Relaxed structures: F-43m AlSb(110) on F-43m ScPtSb(110)

1 cell of AlSb(110) on 1 of ScPtSb(110), with [1-10] along [1-10]; the film is strained by +2.8% and +2.8% in the plane and −1.6% along its normal. The learned potential PET-MAD placed the film on the substrate, for up to three pairs of terminations. DFT then relaxed up to 6 Å on each side of the interface, with the rest of the substrate held and the rest of the film rigid, and the same atoms of each slab alone.

The interface (11 Al, 10 Pt, 21 Sb and 10 Sc atoms), relaxed in r2SCAN+rVV10:
52
Lattice="4.482 0 0 0 6.3384 0 0 0 57.6" pbc="T T F"
Sb 2.244 6.236 6.715
Sc 2.244 3.084 6.995
Pt 0.001 1.497 7.078
Sb 0 3.183 9.147
Pt 2.238 4.739 9.144
Sc 0.001 6.318 9.128
Sb 2.241 0 11.379
Pt 0 1.585 11.379
Sc 2.241 3.169 11.379
Sc 0 0 13.62
Sb 0 3.169 13.62
Pt 2.241 4.754 13.62
Sb 2.241 0 15.861
Pt 0 1.585 15.861
Sc 2.241 3.169 15.861
Sc 0 0 18.102
Sb 0 3.169 18.102
Pt 2.241 4.754 18.102
Sb 2.241 0 20.343
Pt 0 1.585 20.343
Sc 2.241 3.169 20.343
Sb 4.481 3.166 22.583
Pt 2.24 4.75 22.579
Sc 4.481 6.33 22.572
Sb 2.239 0.005 24.787
Pt 4.479 1.565 24.817
Sc 2.239 3.158 24.835
Pt 2.237 4.783 26.957
Sc 4.478 6.306 27.006
Sb 4.478 3.175 27.08
Sb 2.235 0.035 29.226
Al 4.476 1.724 29.362
Al 2.231 4.843 31.409
Sb 4.472 3.312 31.472
Sb 2.228 0.106 33.569
Al 4.468 1.647 33.586
Sb 4.466 3.277 35.719
Al 2.227 4.827 35.719
Sb 2.225 0.108 37.864
Al 4.468 1.657 37.863
Sb 4.466 3.277 40.008
Al 2.227 4.827 40.008
Sb 2.225 0.108 42.153
Al 4.468 1.657 42.152
Sb 4.466 3.277 44.297
Al 2.227 4.827 44.297
Sb 2.231 0.093 46.45
Al 4.473 1.65 46.435
Sb 4.472 3.325 48.565
Al 2.233 4.864 48.658
Al 4.467 1.215 50.158
Sb 2.225 6.308 50.916

The strained slab of F-43m AlSb(110) alone (11 Al and 11 Sb atoms), relaxed in r2SCAN+rVV10:
22
Lattice="4.482 0 0 0 6.3384 0 0 0 35.84" pbc="T T F"
Sb 2.214 6.282 7.015
Al 4.456 1.19 7.772
Al 2.224 4.84 9.273
Sb 4.463 3.301 9.365
Sb 2.22 0.072 11.477
Al 4.463 1.626 11.492
Sb 4.457 3.256 13.628
Al 2.217 4.805 13.628
Sb 2.216 0.086 15.773
Al 4.458 1.635 15.772
Sb 4.457 3.256 17.917
Al 2.217 4.805 17.917
Sb 2.216 0.086 20.062
Al 4.458 1.635 20.061
Sb 4.457 3.256 22.206
Al 2.217 4.805 22.206
Al 4.463 1.628 24.344
Sb 2.222 0.071 24.359
Sb 4.462 3.303 26.474
Al 2.223 4.843 26.567
Al 4.457 1.193 28.067
Sb 2.215 6.286 28.825
